Relaxed point defects in Zn2PN3 (Cmc21)

Each is one defect in a periodic cell, named by the atoms that it adds and removes. Nearby atoms may have rearranged, and its site needn't be the most stable one. Unless it was free, the lattice is the bulk crystal's, which may come from another functional.

One interstitial P atom (N48P17Zn32, charge +4, atomic moments summing to 0.7 μB), loosely relaxed in r2SCAN:
97
Lattice="9.3292 -5.4477 0 -9.3292 -5.4477 0 0 -5.4477 -9.8614" pbc="T T T"
Zn 1.548 -14.497 -9.844
Zn -6.214 -11.764 -9.846
Zn 3.11 -11.796 -9.844
Zn 6.177 -11.839 -9.837
P 0.057 -11.736 -9.807
Zn -1.534 -9.009 -9.812
Zn 1.504 -9.032 -9.808
P -2.214 -13.471 -8.787
N 4.613 -8.909 -8.21
N -4.663 -8.828 -8.195
N -0.091 -6 -8.191
N 0.089 -11.478 -8.131
N -3.129 -12.286 -7.95
N 3.337 -11.971 -7.858
N -8.015 -9.19 -7.855
N 3.459 -6.485 -7.87
N -1.321 -9.229 -7.812
N 1.369 -9.167 -7.809
N -3.304 -6.539 -7.847
N 7.927 -9.018 -7.744
Zn -6.207 -10.01 -7.382
Zn -3.104 -9.967 -7.413
P 0.047 -9.95 -7.375
P 4.658 -7.427 -7.431
P -4.659 -7.312 -7.434
Zn 1.586 -7.232 -7.394
P 0.007 -4.53 -7.427
Zn 1.63 -12.755 -7.31
Zn 3.079 -10.069 -7.345
Zn 6.079 -10.128 -7.284
Zn -1.537 -7.294 -7.335
Zn -1.189 -12.448 -6.997
N 4.688 -7.551 -5.756
N -0.071 -4.765 -5.756
N 0.021 -10.221 -5.674
N -4.658 -7.528 -5.735
N -3.353 -9.869 -5.421
N -6.049 -9.818 -5.403
N 3.317 -9.83 -5.376
N 1.342 -7.046 -5.422
N 1.353 -12.543 -5.347
N 6.014 -9.839 -5.34
N -1.362 -7.115 -5.314
N -1.328 -12.509 -5.155
P 4.656 -9.059 -4.955
P -4.698 -9.048 -5.01
P -0.005 -6.294 -4.993
Zn 3.131 -11.756 -4.888
P 0.063 -11.727 -4.865
Zn -1.566 -9.09 -4.946
Zn 1.573 -8.974 -4.915
Zn -3.167 -6.322 -4.886
Zn 3.125 -6.297 -4.913
Zn 6.158 -6.332 -4.88
Zn 1.526 -3.578 -4.863
Zn -1.556 -3.589 -4.846
N -4.679 -8.829 -3.307
N 4.642 -8.829 -3.265
N 0.001 -6.09 -3.268
N 0.076 -11.529 -3.201
N 1.378 -9.195 -2.928
N 6.004 -6.575 -2.914
N -6.024 -6.53 -2.907
N 3.316 -6.52 -2.932
N -1.354 -3.796 -2.875
N 1.318 -3.799 -2.872
N -1.337 -9.271 -2.845
Zn -1.546 -7.296 -2.81
N -3.334 -6.515 -2.821
Zn -3.278 -10.109 -2.602
P 0.095 -10.031 -2.515
P -4.705 -7.34 -2.522
P 4.64 -7.32 -2.503
P -0.023 -4.589 -2.483
Zn 3.078 -4.609 -2.454
Zn -3.145 -4.507 -2.477
Zn 3.132 -10.034 -2.446
Zn -7.774 -7.335 -2.371
Zn 1.543 -7.276 -2.443
Zn 7.797 -7.305 -2.424
N 0.054 -10.249 -0.81
Zn -1.665 -9.27 -0.8
N -4.716 -7.59 -0.815
N 4.625 -7.534 -0.8
N -0.084 -4.859 -0.769
N 5.868 -4.505 -0.544
N 3.23 -4.415 -0.459
N 1.296 -7.131 -0.443
Zn -3.276 -6.226 -0.382
N -6.016 -4.398 -0.447
N -3.315 -4.328 -0.439
N 1.333 -1.651 -0.371
N -1.35 -1.636 -0.443
N -1.394 -7.192 -0.115
P 4.572 -3.655 -0.069
P -4.692 -3.587 -0.04
P -0.017 -0.856 -0.023

N in place of one Zn atom (N49P16Zn31, charge +1), loosely relaxed in r2SCAN:
96
Lattice="9.3292 -5.4477 0 -9.3292 -5.4477 0 0 -5.4477 -9.8614" pbc="T T T"
Zn -6.29 -11.765 -9.854
Zn -3.134 -11.811 -9.846
Zn 3.162 -11.719 -9.803
Zn 6.232 -11.747 -9.843
P -4.751 -8.921 -9.805
N 1.69 -14.485 -9.615
N 0.033 -6.085 -8.292
N 0.038 -11.581 -8.198
N 4.673 -8.804 -8.199
N -7.81 -9.157 -8.102
N -4.633 -8.75 -8.142
N -3.303 -11.963 -7.853
N -1.351 -9.286 -7.891
N 1.341 -9.243 -7.877
N 8.049 -9.207 -7.926
N 3.339 -6.487 -7.883
N 3.365 -11.905 -7.819
N -3.279 -6.474 -7.831
P 0.033 -4.583 -7.583
P 0.009 -10.043 -7.465
Zn -1.532 -12.754 -7.389
Zn 1.613 -12.699 -7.355
Zn -3.118 -10.04 -7.353
Zn 3.132 -9.98 -7.362
Zn 6.245 -9.986 -7.375
Zn -1.518 -7.324 -7.425
Zn 1.557 -7.309 -7.421
P 4.675 -7.291 -7.447
P -4.626 -7.232 -7.391
Zn -6.121 -10.025 -7.342
N 0.126 -4.773 -5.873
N 0.002 -10.265 -5.769
N -4.643 -7.487 -5.702
N 4.663 -7.51 -5.738
N -1.344 -12.573 -5.412
N 1.365 -12.549 -5.397
N -5.994 -9.809 -5.382
N -3.314 -9.806 -5.377
N 3.323 -9.81 -5.375
N 6.027 -9.796 -5.371
N -1.307 -7.052 -5.447
N 1.392 -7.12 -5.434
P -0.003 -11.779 -5.004
P -4.651 -9.013 -4.964
Zn -1.522 -9.005 -4.957
P 4.665 -9.027 -4.966
P 0.064 -6.316 -5.047
Zn -3.113 -11.754 -4.911
Zn 3.135 -11.727 -4.872
Zn -7.765 -9.023 -4.913
Zn 1.529 -9.049 -4.898
Zn -3.086 -6.289 -4.897
Zn 3.138 -6.31 -4.893
Zn -1.504 -3.597 -4.901
N -0.034 -11.567 -3.325
N -4.691 -8.787 -3.266
N 0.049 -6.118 -3.326
N 4.634 -8.815 -3.241
N -1.381 -9.232 -2.994
N 1.283 -9.278 -2.918
N -6.011 -6.458 -2.862
N -3.309 -6.518 -2.904
N 3.294 -6.522 -2.891
N 6 -6.521 -2.915
N -1.342 -3.861 -2.876
N 1.347 -3.804 -2.939
P -0.079 -10.067 -2.53
Zn -3.132 -10.018 -2.46
Zn -7.809 -7.307 -2.499
P -4.668 -7.28 -2.494
Zn -1.518 -7.315 -2.486
P 4.653 -7.293 -2.499
Zn 7.778 -7.339 -2.455
P 0.035 -4.637 -2.529
Zn 3.023 -9.991 -2.36
Zn 1.552 -7.396 -2.393
Zn -3.173 -4.581 -2.446
Zn 3.129 -4.573 -2.446
N -0.273 -10.413 -0.943
N -4.688 -7.515 -0.793
N 4.656 -7.484 -0.778
N 0.13 -4.956 -0.828
N -1.316 -7.143 -0.469
N -3.586 -4.445 -0.455
N 3.308 -4.366 -0.452
N 5.996 -4.374 -0.462
N 1.31 -1.672 -0.518
N -1.389 -1.807 -0.429
N 1.467 -7.304 -0.324
N -6.342 -4.1 -0.232
Zn -1.512 -9.087 -0.062
P -0.062 -0.919 -0.137
P 0.04 -6.429 -0.008
Zn -1.632 -3.704 -0.001
Zn 1.522 -3.597 -0.006
P 4.659 -3.591 -0.045

N in place of one Zn atom (N49P16Zn31, charge +3), loosely relaxed in r2SCAN:
96
Lattice="9.3292 -5.4477 0 -9.3292 -5.4477 0 0 -5.4477 -9.8614" pbc="T T T"
Zn -6.275 -11.812 -9.853
Zn 1.527 -9.065 -9.855
P -0.01 -11.896 -9.828
Zn -3.161 -11.809 -9.846
Zn 3.255 -11.689 -9.821
Zn 6.235 -11.729 -9.832
P -4.757 -8.908 -9.82
N 1.808 -14.229 -9.543
N 0.046 -6.073 -8.28
N 0.047 -11.596 -8.192
N -7.845 -9.103 -8.163
N -4.664 -8.759 -8.163
N 4.669 -8.808 -8.202
N -3.303 -11.965 -7.861
N 3.34 -11.912 -7.853
N -1.36 -9.299 -7.922
N 1.336 -9.244 -7.87
N 8.014 -9.208 -7.922
N 3.338 -6.487 -7.892
N -3.297 -6.486 -7.84
P -0.027 -4.594 -7.562
P 0.003 -10.038 -7.464
Zn -6.137 -10.036 -7.362
Zn -3.128 -10.048 -7.355
Zn 3.133 -9.98 -7.362
Zn 6.214 -9.997 -7.359
Zn -1.54 -7.342 -7.413
Zn 1.564 -7.309 -7.412
P 4.675 -7.295 -7.449
P -4.648 -7.24 -7.4
Zn -1.56 -12.768 -7.348
Zn 1.608 -12.654 -7.288
N 0.113 -4.771 -5.876
N -0.012 -10.263 -5.767
N -4.661 -7.485 -5.718
N 4.661 -7.512 -5.744
N -1.346 -12.576 -5.381
N 1.361 -12.543 -5.364
N -6.011 -9.801 -5.405
N -3.32 -9.802 -5.384
N 3.327 -9.818 -5.378
N 6.032 -9.797 -5.362
N -1.312 -7.063 -5.449
N 1.395 -7.118 -5.432
P 0.059 -6.326 -5.056
P -0.011 -11.772 -4.982
P -4.664 -9.011 -4.978
P 4.667 -9.027 -4.971
Zn -3.123 -11.749 -4.914
Zn 3.142 -11.729 -4.86
Zn 1.531 -9.054 -4.942
Zn -7.774 -9.025 -4.901
Zn -1.533 -9.01 -4.941
Zn -3.094 -6.293 -4.907
Zn 3.146 -6.298 -4.912
Zn -1.515 -3.597 -4.861
N -0.02 -11.557 -3.297
N -4.694 -8.789 -3.28
N 0.047 -6.135 -3.331
N 4.629 -8.812 -3.244
N -1.368 -9.245 -2.961
N 1.301 -9.264 -2.93
N -3.309 -6.525 -2.913
N 3.3 -6.507 -2.895
N 6.009 -6.527 -2.917
N 1.349 -3.815 -2.932
N -6.013 -6.463 -2.848
N -1.33 -3.881 -2.811
P -0.05 -10.057 -2.526
Zn -3.143 -10.024 -2.472
Zn 1.57 -7.376 -2.521
Zn -7.805 -7.324 -2.489
P -4.663 -7.287 -2.5
Zn -1.526 -7.317 -2.505
P 4.656 -7.289 -2.516
Zn 7.788 -7.343 -2.467
P 0.056 -4.666 -2.515
Zn -3.178 -4.594 -2.463
Zn 3.138 -4.559 -2.459
Zn 3.039 -9.994 -2.431
N -0.132 -10.34 -0.882
N -4.679 -7.522 -0.797
N 4.654 -7.478 -0.788
N 0.239 -5.056 -0.826
N -1.32 -7.17 -0.476
N -3.624 -4.453 -0.475
N 3.314 -4.362 -0.463
N 5.997 -4.378 -0.473
N 1.321 -1.686 -0.504
N -1.372 -1.737 -0.441
N 1.47 -7.554 -0.274
N -6.416 -4.036 -0.239
Zn -1.532 -9.105 -0.057
P -0.025 -0.901 -0.114
Zn -1.687 -3.642 -0.007
P 4.666 -3.59 -0.045

N in place of one Zn atom (N49P16Zn31, charge -1), loosely relaxed in r2SCAN:
96
Lattice="9.3292 -5.4477 0 -9.3292 -5.4477 0 0 -5.4477 -9.8614" pbc="T T T"
Zn 3.084 -11.852 -9.796
Zn -6.264 -11.826 -9.825
Zn -3.14 -11.792 -9.844
Zn 6.192 -11.744 -9.847
Zn -1.628 -9.057 -9.835
P -4.679 -9.026 -9.823
N 2.08 -14.46 -9.537
N 0.004 -6.114 -8.263
N -0.01 -11.52 -8.232
N -4.611 -8.792 -8.151
N 4.69 -8.825 -8.195
N -7.804 -9.317 -7.939
N 1.346 -9.238 -7.878
N 8.081 -9.218 -7.912
N -3.314 -11.974 -7.841
N 3.347 -11.945 -7.81
N -1.352 -9.241 -7.844
N -3.302 -6.491 -7.836
N 3.328 -6.547 -7.837
Zn 1.561 -12.799 -7.496
P 0.004 -10.024 -7.46
P 0.078 -4.603 -7.547
Zn -1.502 -12.739 -7.432
Zn 3.128 -10.014 -7.389
Zn 6.267 -9.998 -7.405
P -4.642 -7.272 -7.404
Zn -1.526 -7.297 -7.407
Zn 1.531 -7.316 -7.395
P 4.677 -7.321 -7.431
Zn -6.097 -10.074 -7.316
Zn -3.102 -10.046 -7.344
N 0.012 -10.25 -5.76
N 0.065 -4.793 -5.817
N -4.648 -7.519 -5.705
N 4.673 -7.533 -5.723
N 1.344 -12.561 -5.448
N -1.351 -12.543 -5.435
N -3.309 -9.824 -5.359
N 3.313 -9.823 -5.388
N 6.01 -9.821 -5.401
N -1.334 -7.071 -5.422
N 1.354 -7.11 -5.398
N -5.99 -9.834 -5.35
P 0.002 -11.773 -5.019
P 4.66 -9.053 -4.97
Zn 7.813 -9.036 -4.987
P 0.018 -6.3 -5.003
Zn -3.119 -11.771 -4.895
Zn 3.108 -11.755 -4.91
Zn -7.777 -9.034 -4.929
P -4.652 -9.037 -4.948
Zn -1.517 -9.017 -4.941
Zn 1.536 -9.044 -4.886
Zn -3.11 -6.302 -4.906
Zn 3.128 -6.333 -4.892
N -0.017 -11.558 -3.326
N -4.679 -8.808 -3.254
N 4.642 -8.843 -3.252
N -0.026 -6.06 -3.312
N -1.356 -9.229 -2.972
N -1.381 -3.771 -3.001
N 1.319 -9.276 -2.909
N -6.019 -6.497 -2.901
N -3.326 -6.516 -2.919
N 3.304 -6.548 -2.915
N 5.988 -6.528 -2.9
N 1.326 -3.798 -2.937
P -0.043 -10.056 -2.509
Zn -7.81 -7.311 -2.482
P -4.673 -7.294 -2.503
Zn -1.526 -7.298 -2.468
P 4.644 -7.324 -2.499
Zn 7.777 -7.308 -2.452
Zn -3.14 -4.574 -2.458
P -0.048 -4.55 -2.54
Zn -3.117 -10.023 -2.442
Zn 1.52 -7.379 -2.383
Zn 3.087 -4.624 -2.41
Zn 3.03 -10.041 -2.297
N -0.192 -10.372 -0.91
N 4.635 -7.554 -0.784
N -4.68 -7.524 -0.801
N -0.156 -4.696 -0.837
N 1.336 -6.788 -0.584
N -1.357 -7.066 -0.481
N -3.417 -4.426 -0.461
N 1.309 -1.683 -0.504
N 3.331 -4.388 -0.432
N 6.034 -4.357 -0.449
N -1.401 -1.72 -0.443
N -6.115 -4.391 -0.215
P -0.017 -6.235 -0.104
P -0.046 -0.898 -0.114
Zn -1.429 -9.018 -0.049
Zn 1.511 -3.628 -0.026
P 4.673 -3.601 -0.048

N in place of one Zn atom (N49P16Zn31, charge -3), loosely relaxed in r2SCAN:
96
Lattice="9.3292 -5.4477 0 -9.3292 -5.4477 0 0 -5.4477 -9.8614" pbc="T T T"
Zn 3.156 -11.811 -9.851
Zn 6.221 -11.747 -9.854
Zn -1.559 -9.002 -9.828
Zn -0.243 -14.194 -9.638
N 1.414 -14.08 -8.607
N -0.041 -11.404 -8.265
N -4.657 -8.808 -8.226
N 4.653 -8.816 -8.23
N -0.062 -6.158 -8.226
N -3.312 -11.982 -7.867
N 3.429 -11.85 -7.859
N -3.273 -6.539 -7.853
N 3.32 -6.538 -7.868
N 8.011 -9.279 -7.843
N -1.373 -9.193 -7.831
N 1.331 -9.183 -7.849
Zn -1.479 -12.77 -7.479
Zn 1.576 -12.536 -7.526
P -0.022 -9.965 -7.46
Zn 6.211 -10.012 -7.514
P -4.637 -7.291 -7.463
P 4.667 -7.315 -7.474
Zn -6.147 -10.039 -7.449
Zn -3.137 -10.034 -7.413
Zn 3.128 -9.958 -7.398
N -7.999 -9.487 -7.352
Zn 1.517 -7.248 -7.377
Zn -1.55 -7.312 -7.34
P -0.1 -4.714 -7.317
N -0.019 -10.24 -5.763
N -4.667 -7.549 -5.753
N 4.657 -7.543 -5.762
N -0.198 -4.936 -5.652
N -1.345 -12.552 -5.457
N 1.352 -12.508 -5.486
N 5.969 -9.856 -5.454
N -5.976 -9.867 -5.388
N -3.319 -9.854 -5.411
N 3.289 -9.821 -5.396
N 1.296 -7.115 -5.366
N -1.394 -7.203 -5.335
Zn -7.812 -9.051 -5.153
P 0.001 -11.771 -5.038
P -4.657 -9.071 -4.985
P 4.65 -9.059 -5.003
Zn 7.729 -9.038 -4.971
Zn -3.13 -11.784 -4.945
Zn 3.124 -11.775 -4.945
Zn -1.559 -9.108 -4.905
Zn 1.513 -9.049 -4.914
P -0.075 -6.39 -4.903
Zn -3.143 -6.326 -4.919
Zn 3.094 -6.329 -4.925
N -0.009 -11.569 -3.336
N -4.657 -8.831 -3.288
N 4.671 -8.836 -3.306
N -0.064 -6.117 -3.238
N -6.026 -6.548 -2.959
N 6.003 -6.528 -2.959
N -1.392 -3.781 -3
N 1.309 -3.811 -3.048
N -1.358 -9.275 -2.945
N 1.316 -9.274 -2.948
N 3.317 -6.553 -2.948
N -3.329 -6.529 -2.923
P -0.044 -4.552 -2.574
P -0.024 -10.072 -2.513
Zn -7.807 -7.345 -2.49
P -4.678 -7.321 -2.524
P 4.666 -7.325 -2.536
Zn 7.781 -7.31 -2.48
Zn 3.069 -4.611 -2.469
Zn -3.102 -10.044 -2.379
Zn 3.068 -10.049 -2.407
Zn -1.562 -7.376 -2.382
Zn 1.553 -7.392 -2.381
Zn -3.134 -4.595 -2.431
N -0.062 -10.366 -0.908
N -0.093 -4.65 -0.866
N 4.687 -7.565 -0.844
N -4.665 -7.54 -0.833
N 1.383 -6.773 -0.585
N -5.893 -4.487 -0.52
N 3.263 -4.352 -0.479
N 5.946 -4.43 -0.456
N -1.376 -1.685 -0.498
N 1.316 -1.679 -0.487
N -1.258 -7.076 -0.447
N -3.25 -4.398 -0.435
P 0.035 -6.157 -0.118
P -4.653 -3.653 -0.091
P 4.65 -3.624 -0.093
P -0.037 -0.884 -0.096
Zn -3.087 -6.38 -0.013
Zn -6.26 -6.296 0
Zn 1.515 -3.582 0

N in place of one Zn atom (N49P16Zn31, charge +2, atomic moments summing to 0.8 μB), loosely relaxed in r2SCAN:
96
Lattice="9.3292 -5.4477 0 -9.3292 -5.4477 0 0 -5.4477 -9.8614" pbc="T T T"
Zn -6.29 -11.778 -9.857
Zn -1.709 -9.087 -9.855
P 0.016 -11.91 -9.84
Zn -3.145 -11.812 -9.847
Zn 3.2 -11.707 -9.812
Zn 6.227 -11.733 -9.837
P -4.769 -8.908 -9.818
N 1.764 -14.269 -9.57
N 0.039 -6.079 -8.287
N 0.047 -11.593 -8.192
N -4.661 -8.752 -8.157
N 4.67 -8.804 -8.201
N -7.851 -9.108 -8.139
N -3.302 -11.962 -7.857
N -1.359 -9.294 -7.915
N 1.337 -9.246 -7.875
N 8.022 -9.21 -7.924
N 3.338 -6.481 -7.89
N 3.351 -11.906 -7.835
N -3.29 -6.483 -7.835
P -0.004 -4.588 -7.575
P 0.004 -10.041 -7.469
P 4.674 -7.29 -7.45
Zn -1.547 -12.764 -7.363
Zn -6.14 -10.024 -7.358
Zn -3.129 -10.042 -7.355
Zn 3.133 -9.977 -7.363
Zn 6.225 -9.993 -7.362
Zn -1.526 -7.33 -7.419
Zn 1.564 -7.312 -7.424
P -4.641 -7.235 -7.395
Zn 1.61 -12.669 -7.306
N 0.12 -4.77 -5.875
N -0.011 -10.267 -5.771
N -4.653 -7.486 -5.71
N 4.663 -7.51 -5.743
N -1.343 -12.579 -5.39
N 1.363 -12.545 -5.371
N -6.005 -9.804 -5.399
N -3.317 -9.804 -5.382
N 3.327 -9.814 -5.379
N 6.032 -9.796 -5.362
N -1.31 -7.061 -5.45
N 1.396 -7.12 -5.442
P 0.064 -6.326 -5.059
P -0.007 -11.774 -4.987
P -4.659 -9.013 -4.974
P 4.666 -9.027 -4.97
Zn -3.118 -11.752 -4.916
Zn 3.139 -11.725 -4.864
Zn 1.53 -9.053 -4.93
Zn -7.771 -9.025 -4.906
Zn -1.527 -9.011 -4.944
Zn -3.089 -6.293 -4.901
Zn 3.14 -6.302 -4.906
Zn -1.508 -3.601 -4.866
N -0.027 -11.56 -3.303
N -4.693 -8.789 -3.276
N 0.054 -6.134 -3.335
N 4.633 -8.812 -3.243
N -1.373 -9.244 -2.971
N 1.294 -9.27 -2.939
N -6.011 -6.46 -2.854
N -3.307 -6.524 -2.907
N 3.296 -6.512 -2.894
N 6.004 -6.525 -2.92
N 1.351 -3.813 -2.936
N -1.326 -3.883 -2.82
P -0.056 -10.057 -2.526
Zn -3.14 -10.023 -2.468
Zn 1.568 -7.391 -2.47
Zn -7.805 -7.319 -2.493
P -4.666 -7.284 -2.497
Zn -1.521 -7.319 -2.498
P 4.655 -7.29 -2.509
Zn 7.785 -7.344 -2.465
P 0.06 -4.669 -2.512
Zn -3.175 -4.591 -2.455
Zn 3.136 -4.563 -2.452
Zn 3.031 -9.991 -2.402
N -0.157 -10.354 -0.895
N -4.685 -7.518 -0.795
N 4.655 -7.474 -0.785
N 0.246 -5.058 -0.833
N -1.316 -7.169 -0.474
N -3.621 -4.45 -0.466
N 3.312 -4.369 -0.456
N 5.994 -4.375 -0.47
N 1.317 -1.688 -0.51
N -1.381 -1.752 -0.445
N 1.485 -7.487 -0.272
N -6.394 -4.058 -0.25
Zn -1.529 -9.104 -0.06
P -0.035 -0.908 -0.125
Zn 1.523 -3.614 0
P 4.661 -3.59 -0.045

N in place of one Zn atom (N49P16Zn31, charge -2, atomic moments summing to 0.7 μB), loosely relaxed in r2SCAN:
96
Lattice="9.3292 -5.4477 0 -9.3292 -5.4477 0 0 -5.4477 -9.8614" pbc="T T T"
Zn 6.226 -11.738 -9.857
Zn -6.252 -11.735 -9.85
Zn -1.579 -9.018 -9.831
Zn -0.514 -14.23 -9.692
N 1.201 -13.986 -8.617
N -0.024 -11.45 -8.257
N -4.666 -8.81 -8.21
N 4.656 -8.814 -8.225
N -0.069 -6.2 -8.218
N -3.315 -11.983 -7.869
N 3.432 -11.856 -7.876
N 1.332 -9.212 -7.857
N -3.272 -6.543 -7.851
N 3.318 -6.538 -7.853
N 7.998 -9.297 -7.842
N -1.373 -9.228 -7.836
N -7.995 -9.493 -7.618
Zn -1.504 -12.767 -7.456
Zn 1.621 -12.477 -7.501
P -0.019 -9.992 -7.46
Zn 6.189 -10.022 -7.49
P -4.634 -7.293 -7.459
P 4.667 -7.317 -7.463
Zn -6.127 -10.046 -7.407
Zn -3.141 -10.044 -7.405
Zn 3.14 -9.957 -7.398
Zn 1.53 -7.293 -7.377
P -0.113 -4.754 -7.37
Zn -1.559 -7.343 -7.345
N -0.007 -10.256 -5.762
N -4.668 -7.542 -5.752
N 4.665 -7.542 -5.755
N -0.089 -4.906 -5.701
N -1.345 -12.561 -5.45
N 1.35 -12.548 -5.488
N -5.995 -9.851 -5.39
N 5.982 -9.853 -5.445
N -3.325 -9.846 -5.407
N 3.301 -9.829 -5.397
N -1.37 -7.171 -5.352
N 1.323 -7.125 -5.371
P 0.002 -11.783 -5.032
Zn -7.802 -9.052 -5.041
P -4.662 -9.059 -4.978
P 4.657 -9.059 -4.995
Zn 7.746 -9.047 -4.973
Zn -3.125 -11.778 -4.934
Zn 3.123 -11.772 -4.929
Zn -1.552 -9.093 -4.908
Zn 1.526 -9.058 -4.906
P -0.037 -6.382 -4.921
Zn -3.134 -6.324 -4.918
Zn 3.114 -6.334 -4.92
N 0.002 -11.579 -3.334
N -4.666 -8.825 -3.285
N 4.674 -8.837 -3.297
N -0.041 -6.104 -3.259
N 6.012 -6.525 -2.952
N -1.382 -3.788 -3.005
N 1.32 -3.806 -3.014
N -1.348 -9.274 -2.946
N 1.326 -9.276 -2.941
N -6.021 -6.531 -2.945
N -3.324 -6.529 -2.928
N 3.327 -6.548 -2.948
P -0.037 -4.554 -2.565
P -0.013 -10.074 -2.518
Zn -7.796 -7.335 -2.473
P -4.674 -7.313 -2.52
P 4.674 -7.321 -2.533
Zn 7.783 -7.318 -2.48
Zn 3.089 -4.613 -2.458
Zn -3.096 -10.039 -2.378
Zn 3.071 -10.039 -2.371
Zn -1.553 -7.362 -2.413
Zn 1.564 -7.392 -2.388
Zn -3.134 -4.593 -2.437
N -0.058 -10.371 -0.899
N -0.099 -4.653 -0.859
N 4.692 -7.557 -0.839
N -4.663 -7.527 -0.827
N 1.399 -6.766 -0.595
N -1.27 -7.05 -0.47
N -5.967 -4.431 -0.456
N 3.283 -4.344 -0.477
N -1.375 -1.698 -0.495
N 1.326 -1.683 -0.477
N -3.289 -4.397 -0.443
N 5.975 -4.407 -0.448
P 0.048 -6.165 -0.128
P -4.675 -3.637 -0.076
P 4.666 -3.612 -0.089
P -0.034 -0.905 -0.101
Zn -3.099 -6.365 -0.015
Zn 3.178 -6.335 -0.015
Zn 1.523 -3.594 -0.005

Zn in place of one N atom (N47P16Zn33, charge +1), loosely relaxed in r2SCAN:
96
Lattice="9.3292 -5.4477 0 -9.3292 -5.4477 0 0 -5.4477 -9.8614" pbc="T T T"
Zn -3.123 -11.783 -9.851
Zn -1.533 -9.06 -9.858
Zn -1.569 -14.515 -9.837
Zn -6.211 -11.784 -9.847
Zn 6.214 -11.774 -9.839
Zn 1.532 -9.056 -9.841
N 0.037 -11.549 -8.202
N -4.553 -8.785 -8.236
N 4.642 -8.809 -8.22
N -0.107 -6.231 -8.204
Zn -7.761 -9.078 -7.959
N -3.319 -11.978 -7.852
N 3.478 -11.823 -7.887
N -1.339 -9.286 -7.867
N 7.807 -9.303 -7.841
N 1.346 -9.238 -7.839
N -3.247 -6.534 -7.84
N 3.319 -6.523 -7.846
P -4.602 -7.281 -7.45
Zn -1.529 -12.79 -7.393
Zn -3.066 -10.061 -7.37
Zn 6.073 -10.067 -7.355
P 0.006 -10.032 -7.44
Zn 3.145 -9.937 -7.355
Zn 1.52 -7.293 -7.356
P 4.67 -7.322 -7.446
P -0.231 -4.724 -7.431
Zn 1.718 -12.368 -7.317
Zn -5.798 -10.089 -7.321
Zn -1.56 -7.398 -7.341
N 0.004 -10.266 -5.73
N -4.669 -7.542 -5.749
N 4.656 -7.549 -5.743
N -0.102 -4.871 -5.712
N -1.345 -12.571 -5.4
N 1.35 -12.559 -5.384
N -5.999 -9.854 -5.366
N 5.976 -9.856 -5.366
N -3.323 -9.847 -5.389
N 3.29 -9.833 -5.354
N -1.372 -7.171 -5.351
N 1.324 -7.121 -5.358
P -0.01 -11.784 -4.979
P 4.648 -9.055 -4.965
P -4.655 -9.049 -4.965
Zn 1.51 -3.63 -4.974
Zn -1.547 -9.088 -4.89
Zn 1.519 -9.052 -4.876
Zn 7.753 -9.057 -4.912
P -0.043 -6.368 -4.949
Zn -6.18 -6.336 -4.896
Zn -3.13 -6.337 -4.9
Zn 3.117 -6.343 -4.911
Zn 6.197 -6.341 -4.924
N -0.006 -11.563 -3.278
N -4.662 -8.83 -3.273
N 4.658 -8.825 -3.27
N -0.031 -6.122 -3.254
N 1.329 -3.822 -2.963
N -1.358 -9.271 -2.903
N -6.019 -6.556 -2.919
N -3.323 -6.538 -2.912
N 3.324 -6.523 -2.924
N 6.007 -6.536 -2.94
N -1.357 -3.817 -2.929
N 1.339 -9.263 -2.838
P -0.031 -10.069 -2.501
Zn 3.184 -10.076 -2.504
P -4.665 -7.322 -2.507
P 4.665 -7.311 -2.519
Zn 7.774 -7.336 -2.473
Zn 1.527 -7.249 -2.522
Zn -3.124 -4.604 -2.457
P -0.013 -4.593 -2.52
Zn 3.113 -4.582 -2.464
Zn -3.146 -10.059 -2.449
Zn -7.801 -7.345 -2.45
Zn -1.555 -7.333 -2.425
N -0.024 -10.286 -0.782
N -4.665 -7.537 -0.807
N 4.674 -7.54 -0.82
N 0.002 -4.815 -0.813
Zn 1.607 -9.025 -0.491
N 1.365 -7.079 -0.495
N -5.956 -4.416 -0.483
N -3.297 -4.405 -0.472
N 3.302 -4.374 -0.476
N 5.986 -4.399 -0.465
N -1.368 -1.691 -0.503
N 1.337 -1.675 -0.451
N -1.331 -7.129 -0.43
P 0.01 -6.327 -0.055
P -4.621 -3.599 -0.066
P 4.65 -3.605 -0.062
Zn 3.153 -6.313 -0.002
P -0.032 -0.934 -0.047
